Relaxed structures from a DFT study of Pd on Cu's site at the 1/2⟨110⟩ edge dislocation in Cu (Fm-3m)

They can include metastable forms and reference structures, such as a clean host or a free molecule. Learned potentials proposed many of the starting structures, and made any amorphous part.

The defect in the dipole's cell (Cu743Pd), relaxed in PBEsol with the first 500 atoms held:
744
Lattice="39.2928 0 0 0.0652 24.6673 2.1821 0 0 8.7284" pbc="T T T"
Cu 5.089 1.185 0.643
Cu 7.713 1.241 0.63
Cu 12.999 1.242 0.629
Cu 15.63 1.194 0.639
Cu 10.354 1.254 0.627
Cu 18.799 7.198 0.646
Cu 26.096 0.787 0.714
Cu 28.706 0.751 0.716
Cu 31.32 0.75 0.717
Cu 33.928 0.782 0.716
Cu 23.487 0.863 0.704
Cu 36.534 0.855 0.705
Cu 20.872 0.974 0.684
Cu 39.145 0.963 0.687
Cu 2.47 1.083 0.664
Cu 18.251 1.096 0.66
Cu 4.413 7.314 0.707
Cu 16.393 7.328 0.745
Cu 6.801 7.376 0.841
Cu 14.007 7.36 0.882
Cu 9.194 7.347 0.952
Cu 11.606 7.337 0.968
Cu 11.69 3.262 1.247
Cu 1.09 3.043 1.344
Cu 19.637 3.057 1.338
Cu 3.714 3.163 1.313
Cu 6.355 3.248 1.277
Cu 14.358 3.248 1.267
Cu 17.007 3.177 1.303
Cu 9.016 3.266 1.251
Cu 35.009 8.998 1.342
Cu 27.433 2.8 1.384
Cu 30.016 2.782 1.385
Cu 32.599 2.797 1.386
Cu 35.184 2.846 1.381
Cu 22.25 2.94 1.364
Cu 24.846 2.852 1.379
Cu 37.776 2.931 1.367
Cu 37.483 9.075 1.36
Cu 0.648 9.191 1.385
Cu 3.089 9.328 1.43
Cu 37.361 15.303 1.44
Cu 5.526 9.432 1.498
Cu 15.269 9.433 1.52
Cu 0.508 15.44 1.487
Cu 2.964 15.559 1.514
Cu 5.437 15.64 1.531
Cu 7.921 15.679 1.546
Cu 12.893 15.679 1.548
Cu 10.399 9.442 1.607
Cu 12.832 9.444 1.587
Cu 7.966 9.455 1.571
Cu 10.407 15.689 1.554
Cu 10.356 5.27 1.825
Cu 13.034 5.269 1.841
Cu 4.961 5.233 1.935
Cu 15.742 5.24 1.909
Cu 7.671 5.276 1.856
Cu 21.044 5.02 2.031
Cu 38.989 5.01 2.039
Cu 2.3 5.124 2.001
Cu 18.425 5.138 1.986
Cu 28.745 4.833 2.072
Cu 31.298 4.831 2.073
Cu 23.625 4.925 2.056
Cu 26.189 4.862 2.068
Cu 33.853 4.858 2.071
Cu 36.414 4.918 2.061
Cu 36.209 11.102 2.103
Cu 38.665 11.208 2.132
Cu 1.818 11.341 2.164
Cu 4.266 11.46 2.203
Cu 6.72 11.522 2.248
Cu 36.041 17.319 2.158
Cu 38.456 17.451 2.243
Cu 32.718 23.4 2.246
Cu 35.344 23.451 2.234
Cu 37.963 23.549 2.213
Cu 1.288 23.669 2.191
Cu 19.561 23.681 2.189
Cu 3.9 23.779 2.171
Cu 16.947 23.789 2.17
Cu 6.506 23.856 2.16
Cu 9.114 23.892 2.158
Cu 11.727 23.894 2.159
Cu 14.338 23.862 2.16
Cu 9.175 11.532 2.286
Cu 11.625 11.528 2.291
Cu 14.078 11.518 2.26
Cu 1.626 17.575 2.27
Cu 4.123 17.67 2.273
Cu 6.636 17.729 2.274
Cu 14.188 17.732 2.275
Cu 9.154 17.755 2.276
Cu 11.671 17.755 2.277
Cu 3.779 1.138 2.835
Cu 6.399 1.22 2.817
Cu 14.316 1.224 2.814
Cu 16.941 1.15 2.831
Cu 9.031 1.251 2.81
Cu 11.678 1.251 2.809
Cu 32.547 6.896 2.782
Cu 35.064 6.934 2.784
Cu 37.572 7.008 2.784
Cu 0.765 7.115 2.794
Cu 3.209 7.248 2.841
Cu 30.013 0.746 2.898
Cu 24.791 0.82 2.893
Cu 27.4 0.765 2.898
Cu 32.625 0.761 2.899
Cu 35.231 0.814 2.894
Cu 22.18 0.915 2.877
Cu 37.838 0.906 2.879
Cu 1.16 1.023 2.858
Cu 19.562 1.036 2.854
Cu 17.591 7.269 2.869
Cu 37.408 13.226 2.871
Cu 0.561 13.357 2.907
Cu 3.01 13.484 2.937
Cu 5.608 7.36 2.953
Cu 15.2 7.36 2.996
Cu 5.47 13.57 2.965
Cu 7.936 13.607 2.993
Cu 10.403 13.612 3.007
Cu 12.869 13.604 2.997
Cu 0.148 19.567 3.039
Cu 2.738 19.674 3.008
Cu 5.306 19.753 2.991
Cu 7.864 19.8 2.985
Cu 10.417 19.815 2.985
Cu 12.971 19.803 2.987
Cu 15.529 19.76 2.993
Cu 12.81 7.347 3.118
Cu 7.995 7.365 3.088
Cu 36.807 19.45 3.092
Cu 10.399 7.336 3.155
Cu 7.683 3.263 3.444
Cu 10.353 3.264 3.428
Cu 13.026 3.259 3.437
Cu 20.946 2.996 3.534
Cu 39.077 2.984 3.539
Cu 2.4 3.104 3.512
Cu 18.324 3.12 3.504
Cu 5.032 3.214 3.477
Cu 15.685 3.222 3.467
Cu 33.767 8.975 3.517
Cu 36.248 9.031 3.533
Cu 26.14 2.821 3.565
Cu 28.725 2.787 3.567
Cu 31.308 2.786 3.568
Cu 33.891 2.817 3.567
Cu 23.549 2.892 3.555
Cu 36.479 2.884 3.558
Cu 38.715 9.129 3.553
Cu 1.87 9.259 3.587
Cu 4.307 9.389 3.643
Cu 36.143 15.245 3.589
Cu 38.58 15.371 3.648
Cu 14.05 9.445 3.74
Cu 16.489 9.4 3.664
Cu 6.747 9.452 3.719
Cu 1.733 15.503 3.684
Cu 4.199 15.605 3.705
Cu 6.678 15.664 3.721
Cu 9.164 15.687 3.733
Cu 11.65 15.686 3.735
Cu 14.135 15.665 3.723
Cu 38.032 21.527 3.731
Cu 1.356 21.648 3.703
Cu 3.956 21.751 3.683
Cu 6.545 21.821 3.673
Cu 14.296 21.827 3.674
Cu 16.885 21.76 3.683
Cu 9.128 21.856 3.671
Cu 11.711 21.858 3.672
Cu 9.183 9.448 3.778
Cu 11.615 9.441 3.786
Cu 35.399 21.422 3.766
Cu 9.018 5.274 4.016
Cu 11.693 5.269 4.009
Cu 17.093 5.196 4.133
Cu 6.315 5.265 4.074
Cu 14.385 5.262 4.051
Cu 24.909 4.889 4.246
Cu 35.132 4.884 4.25
Cu 22.338 4.968 4.228
Cu 37.699 4.961 4.234
Cu 0.993 5.065 4.204
Cu 19.741 5.077 4.194
Cu 3.622 5.183 4.154
Cu 27.468 4.844 4.253
Cu 30.021 4.828 4.255
Cu 32.575 4.841 4.255
Cu 34.978 11.068 4.271
Cu 37.438 11.149 4.3
Cu 0.595 11.273 4.329
Cu 5.203 23.822 4.347
Cu 15.642 23.831 4.346
Cu 7.809 23.879 4.34
Cu 10.42 23.897 4.341
Cu 13.033 23.882 4.341
Cu 3.041 11.406 4.365
Cu 5.492 11.499 4.407
Cu 15.305 11.501 4.418
Cu 37.243 17.382 4.391
Cu 0.389 17.517 4.444
Cu 31.399 23.391 4.43
Cu 34.033 23.419 4.424
Cu 36.653 23.495 4.406
Cu 39.272 23.609 4.384
Cu 2.595 23.727 4.363
Cu 18.253 23.739 4.361
Cu 7.948 11.531 4.452
Cu 10.4 11.53 4.475
Cu 12.851 11.526 4.461
Cu 2.872 17.626 4.455
Cu 5.379 17.704 4.455
Cu 7.895 17.745 4.457
Cu 12.93 17.747 4.459
Cu 10.413 17.758 4.459
Cu 20.872 0.974 5.048
Cu 2.47 1.083 5.029
Cu 18.251 1.096 5.024
Cu 5.089 1.185 5.007
Cu 7.713 1.241 4.994
Cu 12.999 1.242 4.993
Cu 15.63 1.194 5.003
Cu 10.354 1.254 4.991
Cu 31.288 6.888 4.963
Cu 33.806 6.911 4.966
Cu 36.32 6.966 4.966
Cu 38.819 7.058 4.969
Cu 1.993 7.179 4.992
Cu 18.799 7.198 5.011
Cu 36.183 13.174 5.033
Cu 26.096 0.787 5.079
Cu 28.706 0.751 5.08
Cu 31.32 0.75 5.081
Cu 33.928 0.782 5.08
Cu 23.487 0.863 5.068
Cu 36.534 0.855 5.07
Cu 39.145 0.963 5.051
Cu 4.413 7.314 5.071
Cu 16.393 7.328 5.109
Cu 38.631 13.289 5.072
Cu 1.784 13.423 5.105
Cu 4.239 13.533 5.133
Cu 6.801 7.376 5.206
Cu 14.007 7.36 5.246
Cu 6.703 13.594 5.162
Cu 9.17 13.612 5.185
Cu 11.636 13.61 5.187
Cu 14.101 13.593 5.167
Cu 38.132 19.508 5.243
Cu 1.447 19.623 5.204
Cu 4.023 19.717 5.18
Cu 6.586 19.781 5.169
Cu 9.141 19.811 5.166
Cu 11.694 19.812 5.167
Cu 14.249 19.785 5.171
Cu 9.194 7.347 5.316
Cu 11.606 7.337 5.332
Cu 35.464 19.403 5.313
Cu 6.355 3.248 5.641
Cu 14.358 3.248 5.632
Cu 9.016 3.266 5.615
Cu 11.69 3.262 5.612
Cu 27.433 2.8 5.749
Cu 35.184 2.846 5.746
Cu 22.25 2.94 5.728
Cu 24.846 2.852 5.743
Cu 37.776 2.931 5.731
Cu 1.09 3.043 5.708
Cu 19.637 3.057 5.702
Cu 3.714 3.163 5.677
Cu 17.007 3.177 5.668
Cu 35.009 8.998 5.707
Cu 37.483 9.075 5.724
Cu 30.016 2.782 5.75
Cu 32.599 2.797 5.75
Cu 0.648 9.191 5.75
Cu 3.089 9.328 5.794
Cu 37.361 15.303 5.804
Cu 5.526 9.432 5.862
Cu 15.269 9.433 5.884
Cu 7.966 9.455 5.936
Cu 0.508 15.44 5.851
Cu 2.964 15.559 5.878
Cu 5.437 15.64 5.896
Cu 7.921 15.679 5.91
Cu 10.407 15.689 5.918
Cu 12.893 15.679 5.912
Cu 36.717 21.469 5.93
Cu 39.343 21.589 5.898
Cu 2.658 21.703 5.874
Cu 5.251 21.791 5.859
Cu 7.837 21.843 5.854
Cu 13.003 21.847 5.855
Cu 15.589 21.798 5.86
Cu 10.42 21.861 5.854
Cu 10.399 9.442 5.971
Cu 12.832 9.444 5.951
Cu 34.075 21.391 5.966
Cu 7.671 5.276 6.22
Cu 10.356 5.27 6.189
Cu 13.034 5.268 6.205
Cu 18.425 5.138 6.35
Cu 4.961 5.233 6.299
Cu 15.742 5.24 6.273
Cu 28.745 4.833 6.436
Cu 31.298 4.831 6.437
Cu 23.625 4.925 6.421
Cu 26.189 4.862 6.432
Cu 33.853 4.858 6.435
Cu 36.414 4.918 6.425
Cu 21.044 5.02 6.395
Cu 38.989 5.01 6.403
Cu 2.3 5.124 6.365
Cu 36.209 11.102 6.468
Cu 38.665 11.208 6.496
Cu 1.818 11.341 6.528
Cu 36.041 17.319 6.522
Cu 3.9 23.779 6.536
Cu 16.947 23.789 6.534
Cu 6.506 23.856 6.524
Cu 9.114 23.892 6.523
Cu 11.727 23.894 6.523
Cu 14.338 23.862 6.525
Cu 4.266 11.46 6.567
Cu 6.72 11.522 6.612
Cu 9.175 11.532 6.65
Cu 14.078 11.518 6.624
Cu 38.456 17.451 6.607
Cu 1.626 17.575 6.634
Cu 4.123 17.67 6.637
Cu 6.636 17.729 6.638
Cu 14.188 17.732 6.639
Cu 9.154 17.755 6.641
Cu 11.671 17.755 6.642
Cu 32.718 23.4 6.61
Cu 35.344 23.451 6.598
Cu 37.963 23.549 6.577
Cu 1.288 23.669 6.555
Cu 19.561 23.681 6.553
Cu 11.625 11.528 6.655
Cu 32.547 6.896 7.146
Cu 35.064 6.934 7.148
Cu 37.572 7.008 7.148
Cu 22.18 0.915 7.241
Cu 37.838 0.906 7.243
Cu 1.16 1.023 7.222
Cu 19.562 1.036 7.218
Cu 3.779 1.138 7.199
Cu 6.399 1.22 7.181
Cu 14.316 1.224 7.178
Cu 16.941 1.15 7.195
Cu 9.031 1.251 7.173
Cu 11.678 1.251 7.173
Cu 0.765 7.115 7.157
Cu 3.209 7.248 7.204
Cu 17.591 7.269 7.233
Cu 37.408 13.226 7.235
Cu 30.013 0.746 7.262
Cu 24.791 0.82 7.256
Cu 27.4 0.765 7.262
Cu 32.625 0.761 7.263
Cu 35.231 0.814 7.258
Cu 5.608 7.36 7.316
Cu 0.561 13.357 7.271
Cu 3.01 13.484 7.302
Cu 5.47 13.57 7.33
Cu 7.864 19.8 7.349
Cu 10.417 19.815 7.349
Cu 15.2 7.36 7.36
Cu 7.936 13.607 7.357
Cu 10.403 13.612 7.371
Cu 12.869 13.604 7.362
Cu 0.148 19.567 7.403
Cu 2.738 19.674 7.372
Cu 5.306 19.753 7.355
Cu 12.971 19.803 7.351
Cu 15.529 19.76 7.357
Cu 10.399 7.336 7.519
Cu 12.809 7.347 7.482
Cu 7.995 7.365 7.452
Cu 36.807 19.45 7.456
Cu 5.032 3.214 7.841
Cu 15.685 3.222 7.83
Cu 7.683 3.263 7.808
Cu 10.353 3.264 7.792
Cu 13.026 3.259 7.801
Cu 26.14 2.821 7.929
Cu 28.725 2.787 7.931
Cu 31.308 2.786 7.932
Cu 33.891 2.817 7.931
Cu 23.549 2.892 7.919
Cu 36.479 2.884 7.921
Cu 20.946 2.996 7.898
Cu 39.077 2.984 7.902
Cu 2.4 3.104 7.875
Cu 18.324 3.12 7.868
Cu 33.767 8.975 7.881
Cu 36.248 9.031 7.896
Cu 38.715 9.129 7.917
Cu 1.87 9.259 7.951
Cu 4.307 9.389 8.007
Cu 16.489 9.4 8.028
Cu 36.143 15.245 7.954
Cu 38.58 15.371 8.013
Cu 1.733 15.503 8.049
Cu 3.956 21.751 8.048
Cu 6.545 21.821 8.037
Cu 14.296 21.827 8.038
Cu 16.885 21.76 8.048
Cu 9.128 21.856 8.036
Cu 11.711 21.858 8.036
Cu 9.183 9.448 8.142
Cu 14.05 9.445 8.104
Cu 6.747 9.452 8.083
Cu 4.199 15.605 8.07
Cu 6.678 15.664 8.086
Cu 9.164 15.687 8.098
Cu 11.65 15.686 8.099
Cu 14.135 15.665 8.088
Cu 35.399 21.422 8.13
Cu 38.032 21.527 8.095
Cu 1.356 21.648 8.067
Cu 11.615 9.441 8.15
Cu 6.315 5.265 8.438
Cu 9.018 5.274 8.38
Cu 11.693 5.269 8.373
Cu 14.385 5.262 8.414
Cu 3.622 5.183 8.518
Cu 17.093 5.196 8.497
Cu 27.468 4.844 8.616
Cu 30.021 4.828 8.618
Cu 32.575 4.841 8.619
Cu 24.909 4.889 8.609
Cu 35.132 4.884 8.613
Cu 22.338 4.968 8.592
Cu 37.699 4.961 8.597
Cu 0.993 5.065 8.568
Cu 19.741 5.077 8.558
Cu 34.978 11.068 8.635
Cu 37.438 11.149 8.663
Cu 0.595 11.273 8.693
Cu 3.041 11.406 8.729
Cu 39.272 23.609 8.749
Cu 2.595 23.727 8.727
Cu 18.253 23.739 8.725
Cu 5.203 23.822 8.711
Cu 15.642 23.831 8.711
Cu 7.809 23.879 8.705
Cu 10.42 23.897 8.706
Cu 13.033 23.882 8.706
Cu 5.492 11.499 8.771
Cu 7.948 11.531 8.816
Cu 10.4 11.53 8.839
Cu 12.851 11.526 8.825
Cu 15.305 11.501 8.782
Cu 37.243 17.382 8.756
Cu 0.389 17.517 8.809
Cu 2.872 17.626 8.82
Cu 5.379 17.704 8.82
Cu 7.895 17.745 8.822
Cu 12.93 17.747 8.823
Cu 10.413 17.758 8.824
Cu 31.399 23.391 8.795
Cu 34.033 23.419 8.789
Cu 36.653 23.495 8.771
Cu 31.288 6.888 9.327
Cu 33.806 6.911 9.329
Cu 36.32 6.966 9.33
Cu 38.819 7.058 9.332
Cu 1.993 7.179 9.356
Cu 36.183 13.174 9.398
Cu 38.631 13.289 9.437
Cu 1.784 13.423 9.47
Cu 4.239 13.533 9.498
Cu 6.703 13.594 9.527
Cu 9.17 13.612 9.549
Cu 14.101 13.593 9.532
Cu 4.023 19.717 9.545
Cu 6.586 19.781 9.534
Cu 9.141 19.811 9.531
Cu 11.694 19.812 9.532
Cu 14.249 19.785 9.536
Cu 11.636 13.61 9.552
Cu 38.132 19.508 9.608
Cu 1.447 19.623 9.568
Cu 35.464 19.403 9.677
Cu 2.658 21.703 10.239
Cu 5.251 21.791 10.224
Cu 7.837 21.843 10.218
Cu 13.003 21.847 10.22
Cu 15.589 21.798 10.224
Cu 10.42 21.861 10.219
Cu 34.075 21.391 10.331
Cu 36.717 21.469 10.295
Cu 39.343 21.589 10.263
Cu 25.07 8.997 1.347
Cu 27.554 8.961 1.33
Cu 30.038 8.955 1.322
Cu 32.525 8.962 1.328
Cu 22.598 9.078 1.367
Cu 20.146 9.207 1.397
Cu 17.708 9.345 1.448
Pd 25.175 15.215 1.363
Cu 34.927 15.207 1.37
Cu 22.685 15.315 1.438
Cu 20.277 15.45 1.481
Cu 15.371 15.644 1.532
Cu 17.835 15.568 1.511
Cu 28.855 17.311 1.91
Cu 31.264 17.302 1.919
Cu 26.459 17.324 2.004
Cu 33.657 17.27 2.021
Cu 26.348 11.04 2.08
Cu 28.812 11.034 2.054
Cu 31.278 11.031 2.054
Cu 33.745 11.046 2.075
Cu 23.88 11.096 2.111
Cu 21.428 11.219 2.137
Cu 24.044 17.371 2.147
Cu 18.981 11.356 2.17
Cu 16.532 11.468 2.212
Cu 21.637 17.463 2.233
Cu 27.434 23.408 2.245
Cu 30.079 23.393 2.25
Cu 24.803 23.461 2.234
Cu 22.18 23.561 2.213
Cu 19.185 17.587 2.268
Cu 16.696 17.678 2.273
Cu 24.998 6.937 2.785
Cu 27.513 6.897 2.782
Cu 30.03 6.886 2.78
Cu 22.494 7.014 2.788
Cu 20.019 7.13 2.805
Cu 27.597 13.12 2.784
Cu 30.051 13.114 2.764
Cu 32.502 13.112 2.784
Cu 34.957 13.138 2.828
Cu 25.142 13.113 2.85
Cu 22.691 13.237 2.87
Cu 20.242 13.369 2.905
Cu 17.792 13.494 2.937
Cu 15.333 13.572 2.969
Cu 20.69 19.581 3.044
Cu 18.098 19.686 3.011
Cu 23.328 19.478 3.106
Cu 26.042 19.401 3.188
Cu 28.736 19.377 3.226
Cu 31.41 19.372 3.226
Cu 34.109 19.376 3.173
Cu 23.832 9.033 3.54
Cu 26.311 8.976 3.521
Cu 28.795 8.958 3.506
Cu 31.281 8.956 3.506
Cu 26.419 15.196 3.547
Cu 28.846 15.203 3.46
Cu 31.274 15.198 3.46
Cu 33.706 15.19 3.514
Cu 21.37 9.141 3.562
Cu 18.926 9.277 3.601
Cu 23.94 15.257 3.608
Cu 21.506 15.382 3.644
Cu 19.067 15.514 3.681
Cu 16.608 15.612 3.705
Cu 22.103 21.543 3.736
Cu 19.486 21.661 3.704
Cu 24.745 21.438 3.77
Cu 27.408 21.394 3.8
Cu 30.076 21.381 3.811
Cu 32.747 21.38 3.799
Cu 27.648 17.299 4.129
Cu 30.056 17.31 4.084
Cu 32.462 17.284 4.142
Cu 27.579 11.041 4.246
Cu 30.045 11.031 4.232
Cu 32.512 11.035 4.244
Cu 25.254 17.29 4.249
Cu 25.113 11.066 4.282
Cu 22.654 11.16 4.304
Cu 20.204 11.287 4.334
Cu 34.848 17.278 4.274
Cu 17.757 11.418 4.371
Cu 22.854 17.398 4.374
Cu 20.421 17.528 4.438
Cu 26.117 23.429 4.423
Cu 28.755 23.397 4.431
Cu 23.491 23.506 4.407
Cu 20.869 23.622 4.384
Cu 17.945 17.638 4.454
Cu 15.443 17.71 4.457
Cu 26.255 6.913 4.966
Cu 28.771 6.89 4.963
Cu 23.744 6.971 4.969
Cu 21.252 7.069 4.975
Cu 26.373 13.121 4.997
Cu 28.826 13.116 4.95
Cu 31.276 13.111 4.952
Cu 33.729 13.119 4.986
Cu 23.913 13.18 5.04
Cu 21.463 13.298 5.068
Cu 19.017 13.435 5.103
Cu 16.563 13.539 5.134
Cu 19.39 19.636 5.208
Cu 16.811 19.728 5.182
Cu 24.684 19.414 5.32
Cu 22.003 19.521 5.254
Cu 27.398 19.382 5.391
Cu 30.074 19.375 5.414
Cu 32.755 19.368 5.388
Cu 30.059 15.203 5.633
Cu 25.071 9.001 5.713
Cu 27.553 8.966 5.694
Cu 30.039 8.954 5.686
Cu 32.525 8.962 5.692
Cu 22.599 9.085 5.731
Cu 25.179 15.216 5.726
Cu 27.629 15.199 5.666
Cu 32.488 15.19 5.662
Cu 34.925 15.206 5.734
Cu 20.145 9.205 5.76
Cu 17.707 9.345 5.811
Cu 22.728 15.311 5.79
Cu 20.292 15.449 5.845
Cu 15.373 15.644 5.896
Cu 17.841 15.568 5.875
Cu 23.425 21.477 5.933
Cu 20.793 21.6 5.901
Cu 18.183 21.714 5.875
Cu 26.073 21.405 5.965
Cu 28.741 21.385 5.991
Cu 31.413 21.379 5.99
Cu 28.849 17.308 6.277
Cu 31.261 17.3 6.282
Cu 26.347 11.05 6.446
Cu 28.814 11.032 6.417
Cu 31.279 11.03 6.417
Cu 33.745 11.046 6.439
Cu 26.448 17.291 6.36
Cu 33.655 17.269 6.385
Cu 23.882 11.108 6.475
Cu 21.425 11.216 6.499
Cu 18.98 11.355 6.533
Cu 24.056 17.328 6.491
Cu 16.532 11.467 6.576
Cu 21.646 17.459 6.598
Cu 19.19 17.586 6.631
Cu 16.697 17.678 6.638
Cu 27.433 23.407 6.609
Cu 30.078 23.391 6.613
Cu 24.803 23.459 6.598
Cu 22.181 23.559 6.577
Cu 24.998 6.936 7.149
Cu 27.513 6.897 7.145
Cu 30.03 6.885 7.144
Cu 27.604 13.114 7.148
Cu 30.053 13.113 7.128
Cu 32.504 13.111 7.148
Cu 22.494 7.015 7.151
Cu 20.019 7.128 7.168
Cu 25.142 13.146 7.197
Cu 34.957 13.138 7.192
Cu 22.682 13.229 7.232
Cu 20.238 13.366 7.268
Cu 17.79 13.493 7.301
Cu 15.332 13.572 7.333
Cu 20.693 19.578 7.409
Cu 18.098 19.685 7.375
Cu 26.047 19.4 7.538
Cu 34.109 19.376 7.537
Cu 23.341 19.456 7.467
Cu 28.738 19.378 7.591
Cu 31.411 19.371 7.589
Cu 26.416 15.205 7.846
Cu 28.848 15.202 7.82
Cu 31.275 15.197 7.822
Cu 23.832 9.031 7.902
Cu 26.312 8.974 7.884
Cu 28.797 8.954 7.87
Cu 31.282 8.955 7.87
Cu 21.368 9.136 7.925
Cu 33.707 15.19 7.877
Cu 23.937 15.254 7.906
Cu 18.925 9.276 7.965
Cu 21.508 15.377 8.002
Cu 19.067 15.513 8.043
Cu 16.609 15.611 8.068
Cu 24.746 21.435 8.132
Cu 22.109 21.535 8.097
Cu 19.487 21.659 8.068
Cu 27.407 21.394 8.164
Cu 30.077 21.382 8.175
Cu 32.747 21.38 8.163
Cu 30.056 17.309 8.448
Cu 27.646 17.296 8.492
Cu 32.461 17.283 8.506
Cu 27.584 11.029 8.608
Cu 30.048 11.029 8.596
Cu 32.513 11.035 8.609
Cu 25.113 11.06 8.637
Cu 25.254 17.326 8.596
Cu 34.848 17.278 8.638
Cu 22.648 11.146 8.666
Cu 20.201 11.284 8.698
Cu 17.757 11.418 8.736
Cu 22.858 17.38 8.739
Cu 20.87 23.619 8.747
Cu 20.424 17.525 8.801
Cu 17.947 17.636 8.817
Cu 15.444 17.71 8.82
Cu 26.116 23.428 8.787
Cu 28.755 23.397 8.794
Cu 23.491 23.505 8.77
Cu 26.255 6.912 9.33
Cu 28.772 6.887 9.327
Cu 23.743 6.97 9.332
Cu 21.251 7.066 9.339
Cu 26.388 13.089 9.342
Cu 28.834 13.111 9.316
Cu 31.28 13.11 9.315
Cu 23.897 13.141 9.388
Cu 33.731 13.119 9.351
Cu 21.456 13.294 9.434
Cu 19.014 13.434 9.466
Cu 16.562 13.539 9.499
Cu 16.812 19.727 9.547
Cu 22.011 19.515 9.614
Cu 19.392 19.634 9.571
Cu 24.689 19.43 9.688
Cu 27.401 19.39 9.753
Cu 30.076 19.377 9.777
Cu 32.755 19.368 9.753
Cu 27.665 15.201 10.02
Cu 30.07 15.203 9.998
Cu 32.493 15.19 10.027
Cu 18.185 21.714 10.238
Cu 26.075 21.408 10.334
Cu 23.423 21.483 10.297
Cu 20.796 21.598 10.263
Cu 28.744 21.389 10.356
Cu 31.414 21.379 10.354
